Relaxed crystal structures

Rb2KWO3F3 (Fmm2), relaxed in r2SCAN:
{"group": "Fmm2", "cell": {"a": 8.796, "b": 8.96, "c": 9.115}, "sites": [["Rb", "8b", 0.25, 0.25, 0], ["K", "4a", 0, 0, 0.2397], ["W", "4a", 0, 0, 0.7542], ["O", "4a", 0, 0, 0.9478], ["O", "8d", 0.2029, 0, 0.7143], ["F", "4a", 0, 0, 0.5155], ["F", "8c", 0, 0.2199, 0.7381]]}

RbYbF3 (Pm-3m), relaxed in r2SCAN:
{"group": "Pm-3m", "cell": {"a": 4.542}, "sites": [["Rb", "1b", 0.5, 0.5, 0.5], ["Yb", "1a", 0, 0, 0], ["F", "3d", 0.5, 0, 0]]}

RbBaHfTaO6 (P4/nmm), relaxed in r2SCAN:
{"group": "P4/nmm", "origin": 2, "cell": {"a": 5.808, "c": 8.234}, "sites": [["Rb", "2a", 0.75, 0.25, 0], ["Ba", "2b", 0.75, 0.25, 0.5], ["Ta", "2c", 0.25, 0.25, 0.2455], ["Hf", "2c", 0.25, 0.25, 0.7537], ["O", "2c", 0.25, 0.25, 0.0084], ["O", "2c", 0.25, 0.25, 0.497], ["O", "8j", 0.006, 0.006, 0.2592]]}

RbBaHfTaO6 (F-43m), relaxed in r2SCAN:
{"group": "F-43m", "cell": {"a": 8.22}, "sites": [["Rb", "4c", 0.25, 0.25, 0.25], ["Ba", "4d", 0.75, 0.75, 0.75], ["Ta", "4a", 0, 0, 0], ["Hf", "4b", 0.5, 0.5, 0.5], ["O", "24f", 0.2441, 0, 0]]}

RbLaHf2O6 (Pmc21), relaxed in r2SCAN:
{"group": "Pmc2_1", "cell": {"a": 8.275, "b": 5.803, "c": 5.812}, "sites": [["La", "2a", 0, 0.7616, 0.02], ["Rb", "2b", 0.5, 0.7583, 0.9896], ["Hf", "4c", 0.2526, 0.2502, -0.0035], ["O", "2a", 0, 0.8118, 0.4769], ["O", "2b", 0.5, 0.7237, 0.4932], ["O", "4c", 0.1972, 0.4845, 0.2584], ["O", "4c", 0.242, 0.0208, 0.7213]]}

RbLaHf2O6 (R32), relaxed in r2SCAN:
{"group": "R32", "cell": {"a": 5.82, "c": 14.254}, "sites": [["La", "3a", 0, 0, 0], ["Rb", "3b", 0, 0, 0.5], ["Hf", "6c", 0, 0, 0.2496], ["O", "9d", 0.4154, 0, 0], ["O", "9e", 0.5301, 0, 0.5]]}

RbLuHf2O6 (Pmc21), relaxed in r2SCAN:
{"group": "Pmc2_1", "cell": {"a": 8.213, "b": 5.582, "c": 5.751}, "sites": [["Lu", "2a", 0, 0.7523, 0.055], ["Rb", "2b", 0.5, 0.7517, 0.9667], ["Hf", "4c", 0.2473, 0.2438, -0.0097], ["O", "2a", 0, 0.855, 0.4419], ["O", "2b", 0.5, 0.7287, 0.4844], ["O", "4c", 0.1759, 0.4551, 0.2764], ["O", "4c", 0.2443, 0.0656, 0.6714]]}

RbCdHfTaO6 (P21/m), relaxed in r2SCAN:
{"group": "P2_1/m", "cell": {"a": 5.658, "b": 5.756, "c": 8.014, "beta": 90.3}, "sites": [["Rb", "2e", 0.2482, 0.25, 0.4994], ["Cd", "2e", 0.234, 0.25, 0], ["Hf", "2e", 0.7454, 0.25, 0.2428], ["Ta", "2e", 0.7342, 0.25, 0.7519], ["O", "2e", 0.6412, 0.25, 0.9974], ["O", "2e", 0.7819, 0.25, 0.5101], ["O", "4f", 0.0053, 0.5068, 0.1908], ["O", "4f", 0.4941, 0.5038, 0.2676]]}

RbLu3O4F2 (P-3m1), relaxed in r2SCAN:
{"group": "P-3m1", "cell": {"a": 3.662, "c": 12.732}, "sites": [["Lu", "1a", 0, 0, 0], ["Rb", "1b", 0, 0, 0.5], ["Lu", "2d", "1/3", "2/3", 0.2326], ["O", "2d", "1/3", "2/3", 0.0701], ["O", "2c", 0, 0, 0.2175], ["F", "2d", "2/3", "1/3", 0.3633]]}
